Relaxed surfaces of Nb15O37 (C2/m)

Miller indices refer to the conventional cell with roughly a = 36.6 Å, b = 3.8 Å, c = 17.6 Å, beta = 143.0°. A slab's termination, or an adsorbate's site, needn't be the most stable one. Unless it was free, the lattice is the bulk crystal's, which may come from another functional.

A (001) slab (15 Nb and 37 O atoms), relaxed in r2SCAN:
52
Lattice="3.8205 0 0 1.9103 18.3004 0 0 0 23.6404" pbc="T T F"
O 1.91 0.005 7.531
O 1.91 4.032 7.533
O 3.821 14.276 7.524
O 3.821 6.018 7.57
O 1.91 8.305 7.57
O 3.821 9.999 7.571
O 1.91 12.287 7.569
O 3.821 1.987 7.67
O 1.91 16.324 7.668
Nb 3.821 0.004 8.003
Nb 3.821 3.829 7.994
Nb 3.821 7.76 7.987
Nb 1.91 10.545 7.986
Nb 1.91 14.48 7.986
O 3.821 0.004 9.795
O 3.821 3.944 9.789
O 3.821 7.843 9.776
O 1.91 10.462 9.775
O 1.91 14.359 9.779
Nb 0 0 11.82
O 1.91 0 11.82
O 3.821 1.971 11.823
Nb 3.821 3.809 11.824
O 1.91 4.056 11.829
O 3.821 5.967 11.82
Nb 3.821 7.727 11.821
O 1.91 8.261 11.821
O 3.821 10.039 11.82
Nb 1.91 10.573 11.819
O 1.91 12.334 11.821
O 3.821 14.245 11.811
Nb 1.91 14.491 11.816
O 1.91 16.33 11.817
O 1.91 18.296 13.846
O 3.821 3.941 13.861
O 3.821 7.839 13.865
O 1.91 10.457 13.865
O 1.91 14.357 13.851
Nb 1.91 14.471 15.646
Nb 1.91 18.296 15.637
Nb 3.821 3.82 15.654
Nb 3.821 7.755 15.654
Nb 1.91 10.54 15.653
O 3.821 1.976 15.972
O 1.91 16.313 15.971
O 1.91 4.024 16.116
O 3.821 6.014 16.071
O 1.91 8.301 16.069
O 3.821 9.996 16.07
O 1.91 12.283 16.071
O 3.821 14.268 16.107
O 3.821 18.295 16.11

A (001) slab with F added as an adsorbate (1 F, 30 Nb and 74 O atoms), relaxed in r2SCAN with the first 66 atoms held:
105
Lattice="7.6411 0 0 1.9103 18.3004 0 0 0 23.6404" pbc="T T F"
O 1.91 0.005 6.281
O 5.731 0.005 6.281
O 1.91 4.032 6.283
O 5.731 4.032 6.283
O 3.821 6.018 6.32
O 7.641 6.018 6.32
O 1.91 8.305 6.32
O 5.731 8.305 6.32
O 3.821 9.999 6.321
O 7.641 9.999 6.321
O 1.91 12.287 6.319
O 5.731 12.287 6.319
O 3.821 14.276 6.274
O 7.641 14.276 6.274
O 3.821 1.987 6.42
O 7.641 1.987 6.42
O 1.91 16.324 6.418
O 5.731 16.324 6.418
Nb 3.821 3.829 6.744
Nb 7.641 3.829 6.744
Nb 3.821 7.76 6.737
Nb 7.641 7.76 6.737
Nb 1.91 10.545 6.736
Nb 5.731 10.545 6.736
Nb 1.91 14.48 6.736
Nb 5.731 14.48 6.736
Nb 0 0.004 6.753
Nb 3.821 0.004 6.753
O 0 0.004 8.545
O 3.821 0.004 8.545
O 3.821 3.944 8.539
O 7.641 3.944 8.539
O 3.821 7.843 8.526
O 7.641 7.843 8.526
O 1.91 10.462 8.525
O 5.731 10.462 8.525
O 1.91 14.359 8.529
O 5.731 14.359 8.529
Nb 0 0 10.57
O 1.91 0 10.57
Nb 3.821 0 10.57
O 5.731 0 10.57
O 3.821 1.971 10.573
O 7.641 1.971 10.573
Nb 3.821 3.809 10.574
Nb 7.641 3.809 10.574
O 1.91 4.056 10.579
O 5.731 4.056 10.579
O 3.821 5.967 10.57
O 7.641 5.967 10.57
Nb 3.821 7.727 10.571
Nb 7.641 7.727 10.571
O 1.91 8.261 10.571
O 5.731 8.261 10.571
O 3.821 10.039 10.57
O 7.641 10.039 10.57
Nb 1.91 10.573 10.569
Nb 5.731 10.573 10.569
O 1.91 12.334 10.571
O 5.731 12.334 10.571
O 3.821 14.245 10.561
O 7.641 14.245 10.561
Nb 1.91 14.491 10.566
Nb 5.731 14.491 10.566
O 1.91 16.33 10.567
O 5.731 16.33 10.567
O 7.645 3.842 12.588
O 3.822 3.925 12.597
O 3.816 7.837 12.552
O 7.635 7.898 12.581
O 1.949 10.489 12.574
O 5.677 10.488 12.574
O 1.906 14.356 12.587
O 5.726 14.352 12.585
O 1.935 18.284 12.583
O 5.756 18.282 12.578
Nb 3.829 3.805 14.394
Nb 7.651 3.778 14.385
Nb 3.806 7.743 14.352
Nb 1.894 10.542 14.368
Nb 5.718 10.542 14.368
Nb 1.904 14.452 14.389
Nb 5.724 14.453 14.387
Nb 1.958 18.274 14.384
Nb 5.778 18.278 14.378
Nb 7.625 7.683 14.492
O 7.611 5.896 14.604
O 3.788 1.951 14.705
O 1.937 8.316 14.66
O 5.678 8.316 14.667
O 7.627 10.094 14.676
O 1.873 16.297 14.73
O 5.71 16.298 14.716
O 7.614 1.922 14.753
O 3.8 5.992 14.766
O 3.807 10.004 14.802
O 1.913 12.29 14.798
O 5.688 12.29 14.798
O 3.799 14.277 14.838
O 7.62 14.253 14.837
O 3.807 18.26 14.849
O 7.618 18.27 14.849
O 1.889 3.972 14.852
O 5.708 3.966 14.851
F 7.639 7.973 16.396

A (001) slab (30 Nb and 74 O atoms), relaxed in r2SCAN with the first 66 atoms held:
104
Lattice="7.6411 0 0 1.9103 18.3004 0 0 0 23.6404" pbc="T T F"
O 1.91 0.005 6.281
O 5.731 0.005 6.281
O 1.91 4.032 6.283
O 5.731 4.032 6.283
O 3.821 6.018 6.32
O 7.641 6.018 6.32
O 1.91 8.305 6.32
O 5.731 8.305 6.32
O 3.821 9.999 6.321
O 7.641 9.999 6.321
O 1.91 12.287 6.319
O 5.731 12.287 6.319
O 3.821 14.276 6.274
O 7.641 14.276 6.274
O 3.821 1.987 6.42
O 7.641 1.987 6.42
O 1.91 16.324 6.418
O 5.731 16.324 6.418
Nb 3.821 3.829 6.744
Nb 7.641 3.829 6.744
Nb 3.821 7.76 6.737
Nb 7.641 7.76 6.737
Nb 1.91 10.545 6.736
Nb 5.731 10.545 6.736
Nb 1.91 14.48 6.736
Nb 5.731 14.48 6.736
Nb 0 0.004 6.753
Nb 3.821 0.004 6.753
O 0 0.004 8.545
O 3.821 0.004 8.545
O 3.821 3.944 8.539
O 7.641 3.944 8.539
O 3.821 7.843 8.526
O 7.641 7.843 8.526
O 1.91 10.462 8.525
O 5.731 10.462 8.525
O 1.91 14.359 8.529
O 5.731 14.359 8.529
Nb 0 0 10.57
O 1.91 0 10.57
Nb 3.821 0 10.57
O 5.731 0 10.57
O 3.821 1.971 10.573
O 7.641 1.971 10.573
Nb 3.821 3.809 10.574
Nb 7.641 3.809 10.574
O 1.91 4.056 10.579
O 5.731 4.056 10.579
O 3.821 5.967 10.57
O 7.641 5.967 10.57
Nb 3.821 7.727 10.571
Nb 7.641 7.727 10.571
O 1.91 8.261 10.571
O 5.731 8.261 10.571
O 3.821 10.039 10.57
O 7.641 10.039 10.57
Nb 1.91 10.573 10.569
Nb 5.731 10.573 10.569
O 1.91 12.334 10.571
O 5.731 12.334 10.571
O 3.821 14.245 10.561
O 7.641 14.245 10.561
Nb 1.91 14.491 10.566
Nb 5.731 14.491 10.566
O 1.91 16.33 10.567
O 5.731 16.33 10.567
O 3.811 3.941 12.61
O 7.632 3.942 12.61
O 3.814 7.842 12.614
O 7.635 7.845 12.614
O 1.904 10.456 12.613
O 5.725 10.455 12.613
O 1.902 14.36 12.602
O 5.722 14.36 12.602
O 1.923 18.298 12.595
O 5.745 18.298 12.595
Nb 0.024 -0.001 14.387
Nb 3.845 -0.001 14.387
Nb 3.802 3.824 14.404
Nb 7.623 3.824 14.403
Nb 3.809 7.758 14.404
Nb 7.629 7.759 14.403
Nb 1.898 10.541 14.402
Nb 5.718 10.542 14.402
Nb 1.894 14.474 14.397
Nb 5.715 14.475 14.397
O 3.796 1.979 14.721
O 7.617 1.979 14.72
O 1.885 16.316 14.722
O 5.706 16.317 14.721
O 3.804 6.016 14.82
O 7.625 6.016 14.817
O 1.898 8.305 14.821
O 5.718 8.305 14.821
O 3.808 9.998 14.821
O 7.629 9.998 14.821
O 1.893 12.286 14.816
O 5.714 12.286 14.815
O 1.892 4.024 14.867
O 5.712 4.025 14.867
O 3.801 14.272 14.858
O 7.622 14.272 14.858
O 3.804 18.298 14.862
O 7.625 18.298 14.862
